Relaxed point defects in Mg2CdSe3 (Cc)

Each is one defect in a periodic cell, named by the atoms that it adds and removes. Nearby atoms may have rearranged, and its site needn't be the most stable one. Unless it was free, the lattice is the bulk crystal's, which may come from another functional.

One interstitial O atom (Cd8Mg16OSe24, charge +1, atomic moments summing to 0.7 μB), loosely relaxed in r2SCAN+rVV10:
49
Lattice="6.1136 -6.3454 -6.9047 6.1136 6.3454 -6.9047 8.5395 -6.3454 6.9172" pbc="T T T"
Mg 11.126 -1.377 -10.619
O 13.073 -1.739 -10.262
Se 10.081 0.844 -9.595
Se 9.757 -3.199 -9.521
Se 13.404 -0.412 -9.096
Mg 9.782 -3.169 -6.971
Mg 9.84 0.987 -7.019
Mg 13.502 -5.306 -6.936
Cd 13.411 -1.097 -6.431
Se 8.556 3.028 -6.151
Se 8.538 -5.26 -6.143
Se 15.928 -5.237 -6.143
Se 8.637 -1.066 -6.088
Se 12.168 -3.316 -6.017
Cd 8.735 -4.866 -3.582
Mg 8.352 3.213 -3.618
Mg 12.215 -7.374 -3.489
Cd 16.025 -5.361 -3.506
Mg 4.921 -3.242 -3.535
Mg 12.297 -3.19 -3.455
Mg 8.597 -0.94 -3.533
Cd 4.91 0.971 -3.453
Cd 12.119 1.231 -3.399
Se 14.652 -7.457 -2.669
Se 14.732 -3.191 -2.664
Se 3.65 -1.197 -2.662
Se 11.022 -1.089 -2.735
Se 10.767 -9.303 -2.618
Se 7.293 -2.924 -2.591
Se 7.403 1.101 -2.583
Se 11.103 -5.258 -2.536
Mg 14.644 -11.629 -0.056
Mg 10.989 -9.476 -0.064
Mg 14.702 -3.224 -0.117
Cd 11.004 -1.093 -0.093
Cd 14.663 -7.426 -0.017
Mg 11.007 -5.259 0.027
Mg 7.365 -3.082 -0.028
Cd 3.687 -1.121 -0.019
Se 13.526 -1.109 0.703
Se 13.39 -9.59 0.826
Se 13.436 -5.243 0.812
Se 6.095 -5.133 0.837
Se 9.869 -7.379 0.92
Se 9.748 -3.216 0.858
Se 6.17 -1.015 0.869
Mg 9.773 -3.198 3.419
Mg 9.765 -7.377 3.487
Se 8.547 -5.268 4.293

One interstitial O atom (Cd16Mg32OSe48, charge -2), relaxed in r2SCAN+rVV10:
97
Lattice="-14.6531 0 -0.0125 -7.3265 12.6908 -0.0062 4.9006 0 -13.8157" pbc="T T T"
Mg -6.057 7.398 -13.822
Mg -13.387 7.399 -13.202
Se 0.03 5.116 -13.069
Se -10.785 7.458 -13.134
Se -14.718 9.628 -13.096
Se 0.03 1.083 -13.005
Se -7.304 1.159 -13.008
Se -10.954 3.092 -12.96
Se -3.639 7.465 -13.012
Se -10.864 11.65 -12.959
Se -3.659 3.094 -12.931
Se -7.178 5.284 -12.933
Se -7.274 9.458 -12.933
Se -3.571 11.646 -12.935
O -13.448 7.409 -11.256
Mg 0.334 5.803 -10.569
Mg -14.316 9.01 -10.583
Cd -11.266 7.419 -10.492
Mg -10.873 3.071 -10.379
Mg -3.504 3.225 -10.358
Mg -7.348 5.316 -10.362
Mg -7.329 9.477 -10.355
Mg -3.529 11.563 -10.36
Mg -10.9 11.708 -10.379
Cd -7.257 0.947 -10.344
Cd 0.068 1.227 -10.333
Cd -3.69 7.418 -10.342
Se -15.728 11.367 -9.654
Se -1.086 3.456 -9.55
Se -4.917 5.211 -9.553
Se -8.465 11.649 -9.598
Se 2.593 0.978 -9.498
Se -4.731 1.129 -9.501
Se -8.471 3.174 -9.501
Se -12.076 5.072 -9.467
Se -8.566 7.399 -9.525
Se -4.922 9.596 -9.466
Se -12.096 9.734 -9.396
Se -1.305 7.408 -9.312
Mg -12.136 1.039 -6.958
Mg -1.131 3.247 -7.007
Mg -8.477 7.394 -6.978
Cd -15.788 11.547 -7.036
Cd -8.473 11.608 -6.956
Mg -4.816 1.06 -6.95
Mg -8.466 3.184 -6.946
Cd -12.12 5.245 -6.876
Cd -4.8 5.289 -6.91
Mg -4.802 9.521 -6.907
Mg -12.125 9.562 -6.898
Mg -15.865 7.398 -6.832
Se -9.697 1.082 -6.17
Se -2.374 1.14 -6.168
Se -13.386 7.461 -6.116
Se -6.065 7.463 -6.068
Se -13.404 3.068 -6.038
Se -6.066 3.106 -6.036
Se -9.608 5.288 -6.022
Se -9.713 9.444 -6.032
Se -17.079 9.471 -5.95
Se -5.979 11.635 -6.034
Se -13.314 11.666 -6.032
Se -2.33 5.268 -5.938
Cd -9.666 1.088 -3.531
Cd -2.341 1.075 -3.529
Mg -13.348 3.124 -3.49
Mg -6.02 3.177 -3.474
Mg -9.702 5.303 -3.478
Cd -13.364 7.427 -3.471
Mg -9.692 9.494 -3.485
Mg -6.033 11.622 -3.473
Mg -13.363 11.673 -3.487
Mg -2.412 5.35 -3.372
Cd -5.893 7.426 -3.392
Mg -17.045 9.452 -3.381
Se -14.59 5.206 -2.704
Se -7.284 5.254 -2.7
Se -18.253 11.611 -2.708
Se -10.933 11.585 -2.682
Se 0.135 1.034 -2.571
Se -7.191 1.081 -2.575
Se -10.943 3.237 -2.598
Se -3.609 3.209 -2.615
Se -10.867 7.402 -2.574
Se -14.592 9.616 -2.61
Se -7.299 9.571 -2.624
Se -3.501 7.405 -2.325
Mg -3.607 3.122 -0.053
Cd -14.56 5.233 -0.055
Mg -7.327 9.56 -0.06
Cd -18.262 11.692 -0.061
Mg -14.615 1.037 -0.017
Mg -7.287 1.068 -0.008
Mg -10.937 3.193 -0.02
Cd -7.334 5.256 -0.049
Mg -14.556 9.568 -0.047
Cd -10.946 11.614 -0.022

One interstitial O atom (Cd16Mg32OSe48), relaxed in r2SCAN+rVV10:
97
Lattice="-14.6531 0 -0.0125 -7.3265 12.6908 -0.0062 4.9006 0 -13.8157" pbc="T T T"
Cd -9.738 5.148 -13.794
Cd -2.389 5.289 -13.811
Mg -13.41 7.371 -13.83
Mg -6.024 7.41 -13.811
Cd -13.382 11.608 -13.812
O -2.634 11.681 -13.6
Se -3.567 7.533 -13.081
Se -7.254 1.138 -13.011
Se -0.072 1.175 -12.987
Se -10.954 2.914 -12.955
Se -10.989 7.367 -13.018
Se -3.671 3.136 -12.926
Se -7.232 5.31 -12.931
Se 0.115 5.26 -12.925
Se -14.608 9.432 -12.93
Se -7.399 9.394 -12.918
Se -10.878 11.614 -12.941
Se -4.103 11.238 -12.563
Cd -7.275 1.108 -10.372
Mg -10.946 3.143 -10.393
Mg -3.636 3.174 -10.369
Mg -7.302 5.302 -10.373
Mg 0.019 5.305 -10.369
Cd -10.966 7.419 -10.373
Cd -3.617 7.457 -10.445
Mg -14.616 9.491 -10.378
Mg -7.326 9.491 -10.357
Mg -10.976 11.639 -10.382
Cd 0.008 1.09 -10.339
Mg -3.673 11.668 -10.066
Se -12.205 5.218 -9.577
Se -4.871 5.267 -9.581
Se -15.851 11.592 -9.571
Se -8.553 11.58 -9.559
Se -4.786 1.062 -9.478
Se -8.553 3.25 -9.48
Se -1.237 3.263 -9.468
Se -8.478 7.392 -9.467
Se -1.143 7.406 -9.47
Se -12.215 9.585 -9.483
Se 2.487 1.12 -9.393
Se -4.936 9.546 -9.422
Mg -12.217 1.088 -6.857
Mg -4.871 1.054 -6.919
Mg -8.52 3.198 -6.916
Mg -1.202 3.202 -6.908
Cd -12.182 5.276 -6.93
Cd -4.853 5.267 -6.933
Mg -15.865 7.396 -6.923
Mg -8.544 7.396 -6.911
Mg -12.184 9.53 -6.92
Mg -4.877 9.504 -6.868
Cd -15.845 11.62 -6.907
Cd -8.517 11.612 -6.911
Se -9.773 1.121 -6.101
Se -2.445 1.115 -6.111
Se -6.125 7.43 -6.089
Se -13.441 7.459 -6.101
Se -13.462 3.142 -6.015
Se -6.114 3.105 -6.033
Se -9.695 5.29 -6.023
Se -2.369 5.296 -6.012
Se -17.109 9.455 -6.034
Se -9.784 9.455 -6.026
Se -13.349 11.636 -6.034
Se -6.018 11.635 -6.033
Cd -9.754 1.076 -3.451
Cd -2.4 1.1 -3.465
Mg -6.078 3.146 -3.466
Mg -13.402 3.179 -3.461
Mg -9.752 5.3 -3.462
Mg -2.436 5.295 -3.452
Mg -17.075 9.501 -3.469
Mg -9.738 9.485 -3.462
Mg -13.438 11.635 -3.478
Mg -6.1 11.632 -3.477
Cd -13.409 7.41 -3.444
Cd -6.082 7.398 -3.444
Se -18.33 11.575 -2.652
Se -10.996 11.585 -2.682
Se -7.254 1.05 -2.57
Se 0.098 1.068 -2.617
Se -10.999 3.249 -2.577
Se -3.678 3.238 -2.565
Se -14.673 5.227 -2.63
Se -7.331 5.209 -2.647
Se -10.912 7.399 -2.562
Se -3.585 7.401 -2.562
Se -14.672 9.58 -2.577
Se -7.335 9.573 -2.612
Mg -14.531 0.871 -0.081
Mg -7.213 9.742 -0.057
Cd -11.273 11.636 -0.086
Mg -7.38 1.072 -0.012
Mg -10.957 3.226 -0.014
Mg -3.606 3.169 -0.004
Mg -14.685 9.469 -0.013

One interstitial O atom (Cd16Mg32OSe48, charge -1, atomic moments summing to 0.7 μB), relaxed in r2SCAN+rVV10:
97
Lattice="-14.6531 0 -0.0125 -7.3265 12.6908 -0.0062 4.9006 0 -13.8157" pbc="T T T"
Mg -2.381 1.071 -13.818
Mg -6.058 7.397 -13.821
Cd -6.032 11.628 -13.822
Mg -13.345 7.385 -13.263
Se -10.773 7.454 -13.105
Se -7.302 1.137 -12.993
Se 0.033 1.096 -12.988
Se -10.957 3.089 -12.953
Se 0.032 5.15 -13.043
Se -3.643 7.462 -12.999
Se -14.703 9.574 -13.048
Se -3.651 3.093 -12.914
Se -7.174 5.277 -12.925
Se -7.27 9.463 -12.93
Se -3.554 11.642 -12.916
Se -10.863 11.652 -12.943
O -13.405 7.42 -11.244
Mg 0.309 5.765 -10.546
Cd -11.216 7.428 -10.467
Mg -14.313 9.066 -10.525
Mg -10.866 3.075 -10.388
Mg -7.349 5.296 -10.363
Mg -7.332 9.505 -10.364
Mg -10.889 11.73 -10.376
Cd -7.261 0.945 -10.332
Cd 0.067 1.232 -10.325
Mg -3.513 3.231 -10.344
Cd -3.696 7.429 -10.343
Mg -3.538 11.572 -10.343
Se -15.733 11.365 -9.643
Se -8.467 11.66 -9.582
Se 2.592 1.002 -9.485
Se -4.738 1.128 -9.486
Se -8.481 3.171 -9.488
Se -1.086 3.464 -9.543
Se -12.093 5.101 -9.473
Se -4.921 5.228 -9.543
Se -8.594 7.404 -9.527
Se -4.93 9.597 -9.454
Se -12.08 9.724 -9.389
Se -1.284 7.417 -9.338
Mg -1.143 3.254 -6.995
Cd -15.797 11.549 -7.019
Mg -12.138 1.044 -6.941
Mg -4.818 1.063 -6.932
Mg -8.469 3.172 -6.929
Cd -4.813 5.289 -6.895
Mg -8.499 7.4 -6.944
Mg -4.819 9.523 -6.891
Mg -12.12 9.562 -6.864
Cd -8.471 11.628 -6.938
Cd -12.132 5.265 -6.848
Mg -15.867 7.4 -6.835
Se -9.702 1.074 -6.151
Se -2.379 1.151 -6.151
Se -13.396 7.471 -6.108
Se -6.082 7.463 -6.057
Se -13.408 3.085 -6.042
Se -6.071 3.105 -6.025
Se -9.619 5.283 -6.022
Se -17.087 9.465 -5.952
Se -9.709 9.46 -6.018
Se -5.979 11.643 -6.021
Se -13.319 11.663 -6.03
Se -2.338 5.281 -5.937
Cd -9.676 1.077 -3.505
Cd -2.354 1.086 -3.507
Mg -13.35 3.134 -3.483
Mg -6.028 3.171 -3.464
Mg -9.702 5.297 -3.468
Cd -13.36 7.431 -3.456
Mg -9.689 9.502 -3.464
Mg -6.043 11.632 -3.46
Mg -13.366 11.668 -3.477
Mg -2.419 5.352 -3.368
Cd -5.905 7.43 -3.375
Mg -17.049 9.452 -3.38
Se -14.598 5.217 -2.69
Se -7.283 5.252 -2.682
Se -18.267 11.596 -2.676
Se -10.937 11.59 -2.662
Se 0.126 1.047 -2.566
Se -7.197 1.074 -2.565
Se -10.947 3.233 -2.584
Se -3.621 3.223 -2.593
Se -10.864 7.401 -2.569
Se -14.601 9.61 -2.596
Se -7.294 9.578 -2.594
Se -3.502 7.408 -2.311
Mg -14.613 1.033 -0.016
Mg -3.61 3.134 -0.036
Mg -10.93 3.177 -0.01
Cd -14.546 5.205 -0.049
Cd -7.345 5.257 -0.037
Mg -7.331 9.547 -0.036
Mg -14.548 9.587 -0.037
Cd -18.257 11.673 -0.033
